Relaxed structures: P63/mmc Ti2InN(10-10) on Fm-3m BaS(100)

3 cells of Ti2InN(10-10) on 6 of BaS(100), with [1-210] along [011]; the film is strained by −1.8% and −3.2% in the plane and +2.4% along its normal. The learned potential PET-MAD placed the film on the substrate, for up to three pairs of terminations. DFT then relaxed up to 6 Å on each side of the interface, with the rest of the substrate held and the rest of the film rigid, and the same atoms of each slab alone.

The interface (36 Ba, 30 In, 30 N, 36 S and 60 Ti atoms), relaxed in r2SCAN+rVV10:
192
Lattice="9.034 0 0 0 13.551 0 0 0 48" pbc="T T F"
S 0.002 0.002 7.389
S 4.519 0.002 7.389
Ba 2.262 2.259 7.383
Ba 6.779 2.259 7.383
S 0.002 4.519 7.389
S 4.519 4.519 7.389
Ba 2.262 6.776 7.383
Ba 6.779 6.776 7.383
S 0.002 9.036 7.389
S 4.519 9.036 7.389
Ba 2.262 11.293 7.383
Ba 6.779 11.293 7.383
Ba 0.004 0.004 10.523
Ba 4.521 0.004 10.523
S 2.26 2.264 10.514
S 6.777 2.264 10.514
Ba 0.004 4.521 10.523
Ba 4.521 4.521 10.523
S 2.26 6.781 10.514
S 6.777 6.781 10.514
Ba 0.004 9.038 10.523
Ba 4.521 9.038 10.523
S 2.26 11.298 10.514
S 6.777 11.298 10.514
S 0 0 13.731
S 4.517 0 13.731
Ba 2.259 2.259 13.731
Ba 6.775 2.259 13.731
S 0 4.517 13.731
S 4.517 4.517 13.731
Ba 2.259 6.776 13.731
Ba 6.775 6.776 13.731
S 0 9.034 13.731
S 4.517 9.034 13.731
Ba 2.259 11.293 13.731
Ba 6.775 11.293 13.731
Ba 0 0 16.925
Ba 4.517 0 16.925
S 2.259 2.259 16.925
S 6.775 2.259 16.925
Ba 0 4.517 16.925
Ba 4.517 4.517 16.925
S 2.259 6.776 16.925
S 6.775 6.776 16.925
Ba 0 9.034 16.925
Ba 4.517 9.034 16.925
S 2.259 11.293 16.925
S 6.775 11.293 16.925
S 4.526 0.003 20.113
Ba 2.255 2.259 20.052
Ba 6.794 2.259 20.091
S 0.005 4.531 20.107
S 4.526 4.515 20.112
Ba 2.266 6.791 20.135
Ba 6.78 6.787 20.143
Ba 2.266 11.277 20.136
Ba 6.78 11.282 20.143
S 0.005 13.538 20.108
S 0.002 9.034 20.185
S 4.526 9.034 20.177
S 2.243 2.26 23.091
S 6.846 2.26 23.196
Ba 0.029 4.605 23.267
Ba 4.515 4.585 23.252
S 2.281 6.809 23.3
S 6.777 6.784 23.326
S 2.281 11.262 23.3
S 6.777 11.287 23.326
Ba 0.029 13.466 23.268
Ba 4.515 13.486 23.253
Ba 0.008 9.035 23.374
Ba 4.53 9.035 23.378
In 1.847 2.262 25.724
In 7.795 2.262 25.8
In 4.838 2.263 26.066
Ti 3.323 4.566 27.138
Ti 6.356 4.596 27.114
Ti 3.323 13.511 27.139
Ti 6.356 13.482 27.115
Ti 0.326 4.528 27.156
Ti 0.325 13.549 27.156
N 1.822 5.689 27.835
N 4.838 5.71 27.813
N 7.864 5.699 27.826
N 1.822 12.388 27.836
N 4.837 12.367 27.813
N 7.864 12.378 27.826
In 3.316 2.264 28.749
In 6.374 2.264 28.732
In 0.334 2.264 28.756
Ti 0.325 6.7 28.784
Ti 3.337 6.705 28.783
Ti 6.348 6.707 28.782
Ti 0.325 11.377 28.784
Ti 3.337 11.372 28.783
Ti 6.347 11.37 28.782
In 1.829 9.038 29.486
In 4.841 9.038 29.494
In 7.857 9.038 29.489
Ti 1.835 4.556 29.69
Ti 4.846 4.559 29.676
Ti 7.85 4.557 29.683
Ti 1.834 13.522 29.689
Ti 4.846 13.519 29.676
Ti 7.85 13.521 29.682
N 0.326 5.672 30.572
N 3.341 5.673 30.571
N 6.348 5.675 30.572
N 0.325 12.406 30.571
N 3.34 12.405 30.57
N 6.347 12.403 30.571
In 1.831 2.264 31.441
In 4.844 2.264 31.415
In 7.856 2.264 31.433
Ti 1.833 6.76 31.47
Ti 4.844 6.759 31.469
Ti 7.855 6.76 31.47
Ti 1.832 11.317 31.469
Ti 4.843 11.318 31.468
Ti 7.854 11.318 31.469
Ti 0.328 4.58 32.337
Ti 3.339 4.58 32.337
Ti 6.351 4.58 32.337
Ti 0.325 13.498 32.335
Ti 3.336 13.498 32.335
Ti 6.348 13.498 32.335
In 0.328 9.039 32.352
In 3.339 9.039 32.352
In 6.35 9.039 32.352
N 1.831 5.653 33.249
N 4.843 5.653 33.249
N 7.854 5.653 33.249
N 1.832 12.427 33.247
N 4.843 12.427 33.247
N 7.854 12.427 33.247
In 0.328 2.263 34.146
In 3.339 2.263 34.146
In 6.35 2.263 34.146
Ti 0.325 6.722 34.16
Ti 3.336 6.722 34.16
Ti 6.347 6.722 34.16
Ti 0.328 11.356 34.16
Ti 3.339 11.356 34.16
Ti 6.351 11.356 34.16
Ti 1.833 4.533 35.02
Ti 4.844 4.533 35.02
Ti 7.856 4.533 35.02
Ti 1.832 13.541 35.019
Ti 4.843 13.541 35.019
Ti 7.855 13.541 35.019
In 1.833 9.04 35.084
In 4.844 9.04 35.084
In 7.855 9.04 35.084
N 0.325 5.628 35.906
N 3.336 5.628 35.906
N 6.348 5.628 35.906
N 0.328 12.453 35.904
N 3.339 12.453 35.904
N 6.35 12.453 35.904
Ti 1.83 6.732 36.807
Ti 4.841 6.732 36.807
Ti 7.852 6.732 36.807
Ti 1.834 11.347 36.807
Ti 4.846 11.347 36.807
Ti 7.857 11.347 36.807
In 1.836 2.261 37.082
In 4.847 2.261 37.082
In 7.859 2.261 37.082
Ti 0.328 4.604 37.686
Ti 3.339 4.604 37.686
Ti 6.351 4.604 37.686
Ti 0.329 13.468 37.69
Ti 3.34 13.468 37.69
Ti 6.351 13.468 37.69
In 0.328 9.039 37.806
In 3.339 9.039 37.806
In 6.35 9.039 37.806
N 1.831 5.602 38.666
N 4.842 5.602 38.666
N 7.854 5.602 38.666
N 1.833 12.47 38.673
N 4.845 12.47 38.673
N 7.856 12.47 38.673
Ti 0.324 6.707 39.384
Ti 3.335 6.707 39.384
Ti 6.347 6.707 39.384
Ti 0.332 11.363 39.385
Ti 3.343 11.363 39.385
Ti 6.354 11.363 39.385
In 1.839 9.038 40.639
In 4.85 9.038 40.639
In 7.861 9.038 40.639

The strained slab of P63/mmc Ti2InN(10-10) alone (30 In, 30 N and 60 Ti atoms), relaxed in r2SCAN+rVV10:
120
Lattice="9.034 0 0 0 13.551 0 0 0 28" pbc="T T F"
In 1.844 2.265 6.683
In 4.855 2.265 6.683
In 7.867 2.265 6.683
Ti 0.338 4.565 7.88
Ti 3.35 4.565 7.88
Ti 6.361 4.565 7.88
Ti 0.338 13.516 7.879
Ti 3.349 13.516 7.879
Ti 6.361 13.516 7.879
N 1.844 5.703 8.574
N 4.855 5.703 8.574
N 7.867 5.703 8.574
N 1.844 12.378 8.574
N 4.855 12.378 8.574
N 7.866 12.378 8.574
In 0.338 2.265 9.487
In 3.349 2.265 9.487
In 6.361 2.265 9.487
Ti 0.338 6.707 9.538
Ti 3.35 6.707 9.538
Ti 6.361 6.707 9.538
Ti 0.338 11.373 9.538
Ti 3.349 11.373 9.538
Ti 6.361 11.373 9.538
In 1.844 9.04 10.251
In 4.855 9.04 10.252
In 7.867 9.04 10.251
Ti 1.844 4.563 10.437
Ti 4.855 4.563 10.437
Ti 7.867 4.563 10.437
Ti 1.843 13.519 10.436
Ti 4.855 13.519 10.436
Ti 7.866 13.519 10.436
N 0.338 5.675 11.324
N 3.35 5.675 11.324
N 6.361 5.675 11.324
N 0.338 12.406 11.323
N 3.349 12.406 11.323
N 6.36 12.406 11.323
In 1.844 2.265 12.181
In 4.855 2.265 12.181
In 7.866 2.265 12.181
Ti 1.844 6.761 12.223
Ti 4.855 6.761 12.223
Ti 7.867 6.761 12.223
Ti 1.843 11.32 12.222
Ti 4.855 11.32 12.222
Ti 7.866 11.32 12.222
Ti 0.339 4.582 13.09
Ti 3.351 4.582 13.09
Ti 6.362 4.582 13.09
In 0.339 9.041 13.104
In 3.35 9.041 13.104
In 6.362 9.041 13.104
Ti 0.336 13.5 13.088
Ti 3.348 13.5 13.088
Ti 6.359 13.5 13.088
N 1.843 5.654 14.001
N 4.854 5.654 14.001
N 7.866 5.654 14.001
N 1.843 12.429 13.999
N 4.855 12.429 13.999
N 7.866 12.429 13.999
In 0.339 2.265 14.899
In 3.35 2.265 14.899
In 6.362 2.265 14.899
Ti 0.336 6.724 14.913
Ti 3.348 6.724 14.913
Ti 6.359 6.724 14.913
Ti 0.339 11.357 14.912
Ti 3.351 11.357 14.912
Ti 6.362 11.357 14.912
Ti 1.844 4.535 15.772
Ti 4.856 4.535 15.772
Ti 7.867 4.535 15.772
In 1.844 9.041 15.836
In 4.856 9.041 15.836
In 7.867 9.041 15.836
Ti 1.844 13.543 15.772
Ti 4.855 13.543 15.772
Ti 7.866 13.543 15.772
N 0.337 5.629 16.658
N 3.348 5.629 16.658
N 6.359 5.629 16.658
N 0.339 12.455 16.657
N 3.35 12.455 16.657
N 6.362 12.455 16.657
Ti 1.841 6.734 17.559
Ti 4.852 6.734 17.559
Ti 7.864 6.734 17.559
Ti 1.846 11.349 17.56
Ti 4.857 11.349 17.56
Ti 7.869 11.349 17.56
In 1.847 2.262 17.835
In 4.859 2.262 17.835
In 7.87 2.262 17.835
Ti 0.339 4.606 18.439
Ti 3.351 4.606 18.439
Ti 6.362 4.606 18.439
Ti 0.34 13.47 18.443
Ti 3.351 13.47 18.443
Ti 6.363 13.47 18.443
In 0.339 9.041 18.559
In 3.35 9.041 18.559
In 6.362 9.041 18.559
N 1.843 5.604 19.419
N 4.854 5.604 19.419
N 7.865 5.604 19.419
N 1.845 12.472 19.426
N 4.856 12.472 19.426
N 7.868 12.472 19.426
Ti 0.336 6.708 20.137
Ti 3.347 6.708 20.137
Ti 6.358 6.708 20.137
Ti 0.343 11.365 20.137
Ti 3.355 11.365 20.137
Ti 6.366 11.365 20.137
In 1.85 9.04 21.391
In 4.861 9.04 21.391
In 7.873 9.04 21.391
